Relaxed structures from a DFT study of CO2 adsorbed on Al/Ir-terminated IrAl(110)

They can include metastable forms and reference structures, such as a clean host or a free molecule. Learned potentials proposed many of the starting structures, and made any amorphous part.

A slab (Al32CIr32O2), relaxed in rev-vdW-DF2 with the first 32 atoms held:
67
Lattice="10.4141 0 0 -3.4714 9.8185 0 0 0 22.5" pbc="T T F"
Ir 0.868 1.227 6
Al 3.471 1.227 6
Ir 6.075 1.227 6
Al 8.678 1.227 6
Al 0 3.682 6
Ir 2.603 3.682 6
Al 5.207 3.682 6
Ir 7.81 3.682 6
Ir -0.868 6.136 6
Al 1.736 6.136 6
Ir 4.339 6.136 6
Al 6.943 6.136 6
Al -1.736 8.591 6
Ir 0.868 8.591 6
Al 3.471 8.591 6
Ir 6.075 8.591 6
Al 0 0 8.126
Ir 2.603 0 8.126
Al 5.207 0 8.126
Ir 7.81 0 8.126
Ir -0.868 2.455 8.126
Al 1.736 2.455 8.126
Ir 4.339 2.455 8.126
Al 6.943 2.455 8.126
Al -1.736 4.909 8.126
Ir 0.868 4.909 8.126
Al 3.471 4.909 8.126
Ir 6.075 4.909 8.126
Ir -2.603 7.364 8.126
Al 0 7.364 8.126
Ir 2.603 7.364 8.126
Al 5.207 7.364 8.126
Ir 0.867 1.228 10.187
Ir 6.074 1.226 10.208
Ir 2.605 3.681 10.192
Ir -0.867 6.138 10.208
Ir 4.369 6.115 10.195
Ir 0.871 8.589 10.194
Ir 6.077 8.59 10.192
Al 3.464 1.217 10.253
Al 8.666 1.23 10.268
Al -0.006 3.692 10.268
Al 5.209 3.671 10.29
Ir 7.795 3.693 10.254
Al 1.75 6.139 10.252
Al 6.953 6.138 10.29
Al -1.728 8.602 10.254
Al 3.474 8.576 10.253
Ir -0.857 2.446 12.244
Ir 4.285 2.409 12.25
Ir 2.599 0.004 12.272
Ir 0.901 4.933 12.261
Ir 6.044 4.931 12.336
Ir -2.579 7.429 12.25
Ir 2.616 7.355 12.26
Ir 4.328 9.78 12.261
Al -0.007 0.022 12.52
Al 1.712 2.454 12.52
Al 3.486 4.908 12.511
Al 0.036 7.397 12.528
Al 5.212 7.35 12.511
Al 1.717 9.773 12.529
Al 6.873 2.293 12.676
Al -1.607 5.028 12.674
C 7.028 4.236 13.984
O 6.807 3.026 14.408
O 8.094 4.85 14.407

A slab (Al32CIr32O2), relaxed in rev-vdW-DF2 with the first 32 atoms held:
67
Lattice="10.4141 0 0 -3.4714 9.8185 0 0 0 22.5" pbc="T T F"
Ir 0.868 1.227 6
Al 3.471 1.227 6
Ir 6.075 1.227 6
Al 8.678 1.227 6
Al 0 3.682 6
Ir 2.603 3.682 6
Al 5.207 3.682 6
Ir 7.81 3.682 6
Ir -0.868 6.136 6
Al 1.736 6.136 6
Ir 4.339 6.136 6
Al 6.943 6.136 6
Al -1.736 8.591 6
Ir 0.868 8.591 6
Al 3.471 8.591 6
Ir 6.075 8.591 6
Al 0 0 8.126
Ir 2.603 0 8.126
Al 5.207 0 8.126
Ir 7.81 0 8.126
Ir -0.868 2.455 8.126
Al 1.736 2.455 8.126
Ir 4.339 2.455 8.126
Al 6.943 2.455 8.126
Al -1.736 4.909 8.126
Ir 0.868 4.909 8.126
Al 3.471 4.909 8.126
Ir 6.075 4.909 8.126
Ir -2.603 7.364 8.126
Al 0 7.364 8.126
Ir 2.603 7.364 8.126
Al 5.207 7.364 8.126
Ir 0.894 1.218 10.226
Ir 6.07 1.243 10.213
Al 8.684 1.228 10.248
Ir 2.608 3.661 10.232
Ir 7.807 3.684 10.199
Ir -0.872 6.134 10.197
Al 1.741 6.14 10.24
Ir 4.348 6.132 10.192
Ir 0.848 8.589 10.194
Ir 6.08 8.59 10.198
Al 3.473 1.215 10.275
Al -0.004 3.684 10.284
Al 5.207 3.677 10.306
Al 6.945 6.133 10.255
Al -1.743 8.572 10.272
Al 3.471 8.595 10.279
Ir 7.863 0.016 12.271
Ir 4.391 2.327 12.306
Ir 9.526 2.416 12.266
Ir 6.104 4.943 12.281
Ir 0.901 4.967 12.259
Ir 2.612 7.333 12.263
Ir 7.8 7.334 12.272
Ir -0.756 9.787 12.352
Al 6.938 2.469 12.539
Al -1.696 4.886 12.518
Al 3.522 4.913 12.463
Al 0.001 7.369 12.547
Al 5.202 7.385 12.528
Al 1.835 9.744 12.519
Al -3.408 9.81 12.506
Al 1.626 2.561 12.575
O 2.79 2.282 14.002
C 2.673 0.867 14.211
O 2.632 0.419 15.319

A slab (Al32CIr32O2), relaxed in rev-vdW-DF2 with the first 32 atoms held:
67
Lattice="10.4141 0 0 -3.4714 9.8185 0 0 0 22.5" pbc="T T F"
Ir 0.868 1.227 6
Al 3.471 1.227 6
Ir 6.075 1.227 6
Al 8.678 1.227 6
Al 0 3.682 6
Ir 2.603 3.682 6
Al 5.207 3.682 6
Ir 7.81 3.682 6
Ir -0.868 6.136 6
Al 1.736 6.136 6
Ir 4.339 6.136 6
Al 6.943 6.136 6
Al -1.736 8.591 6
Ir 0.868 8.591 6
Al 3.471 8.591 6
Ir 6.075 8.591 6
Al 0 0 8.126
Ir 2.603 0 8.126
Al 5.207 0 8.126
Ir 7.81 0 8.126
Ir -0.868 2.455 8.126
Al 1.736 2.455 8.126
Ir 4.339 2.455 8.126
Al 6.943 2.455 8.126
Al -1.736 4.909 8.126
Ir 0.868 4.909 8.126
Al 3.471 4.909 8.126
Ir 6.075 4.909 8.126
Ir -2.603 7.364 8.126
Al 0 7.364 8.126
Ir 2.603 7.364 8.126
Al 5.207 7.364 8.126
Ir 0.882 1.228 10.209
Ir 6.102 1.219 10.192
Al 8.701 1.26 10.234
Ir 2.605 3.67 10.202
Ir 7.807 3.695 10.208
Ir -0.879 6.134 10.202
Al 1.719 6.112 10.245
Ir 4.342 6.135 10.196
Ir 0.865 8.593 10.195
Ir 6.058 8.613 10.192
Al 3.493 1.216 10.29
Al -0.001 3.681 10.268
Al 5.208 3.676 10.278
Al 6.925 6.153 10.29
Al -1.742 8.59 10.278
Al 3.461 8.578 10.257
Ir 2.571 7.319 12.205
Ir 4.364 2.431 12.289
Ir 9.538 2.442 12.264
Ir 0.856 4.893 12.272
Ir 6.046 4.932 12.296
Ir 7.78 7.379 12.289
Ir -0.836 9.799 12.296
Ir 4.297 9.762 12.295
Al 1.744 2.443 12.5
Al 6.932 2.438 12.5
Al 3.47 4.886 12.497
Al 8.664 4.913 12.499
Al -0.021 7.355 12.497
Al 6.931 9.804 12.499
Al 5.155 0.057 12.965
Al 5.278 7.335 12.96
C 3.711 8.93 14.057
O 4.429 7.975 14.567
O 2.573 9.289 14.571

A slab (Al32CIr32O2), relaxed in rev-vdW-DF2 with the first 32 atoms held:
67
Lattice="10.4141 0 0 -3.4714 9.8185 0 0 0 22.5" pbc="T T F"
Ir 0.868 1.227 6
Al 3.471 1.227 6
Ir 6.075 1.227 6
Al 8.678 1.227 6
Al 0 3.682 6
Ir 2.603 3.682 6
Al 5.207 3.682 6
Ir 7.81 3.682 6
Ir -0.868 6.136 6
Al 1.736 6.136 6
Ir 4.339 6.136 6
Al 6.943 6.136 6
Al -1.736 8.591 6
Ir 0.868 8.591 6
Al 3.471 8.591 6
Ir 6.075 8.591 6
Al 0 0 8.126
Ir 2.603 0 8.126
Al 5.207 0 8.126
Ir 7.81 0 8.126
Ir -0.868 2.455 8.126
Al 1.736 2.455 8.126
Ir 4.339 2.455 8.126
Al 6.943 2.455 8.126
Al -1.736 4.909 8.126
Ir 0.868 4.909 8.126
Al 3.471 4.909 8.126
Ir 6.075 4.909 8.126
Ir -2.603 7.364 8.126
Al 0 7.364 8.126
Ir 2.603 7.364 8.126
Al 5.207 7.364 8.126
Ir 0.864 1.224 10.199
Ir 6.047 1.243 10.197
Ir 2.621 3.674 10.221
Ir 7.809 3.682 10.194
Ir -0.87 6.141 10.19
Ir 4.336 6.133 10.206
Ir 0.865 8.591 10.197
Ir 6.071 8.597 10.197
Al 3.464 1.218 10.278
Al 8.669 1.23 10.272
Al 0.001 3.682 10.258
Al 5.2 3.69 10.299
Al 1.743 6.134 10.278
Al 6.945 6.148 10.264
Al -1.74 8.589 10.264
Al 3.469 8.599 10.26
Ir 7.799 0.004 12.268
Ir -0.862 2.466 12.27
Ir 0.859 4.897 12.254
Ir 6.107 4.942 12.257
Ir -2.598 7.378 12.275
Ir 2.617 7.379 12.269
Ir -0.885 9.797 12.271
Ir 4.374 2.462 12.364
Al 5.199 0 12.514
Al 10.395 0.002 12.529
Al 1.739 2.446 12.475
Al 6.971 2.462 12.5
Al -1.726 4.926 12.53
Al 0.007 7.35 12.515
Al 5.213 7.382 12.521
Al 3.437 4.986 12.795
C 4.08 3.111 14.362
O 3.642 4.347 14.504
O 4.394 2.343 15.244
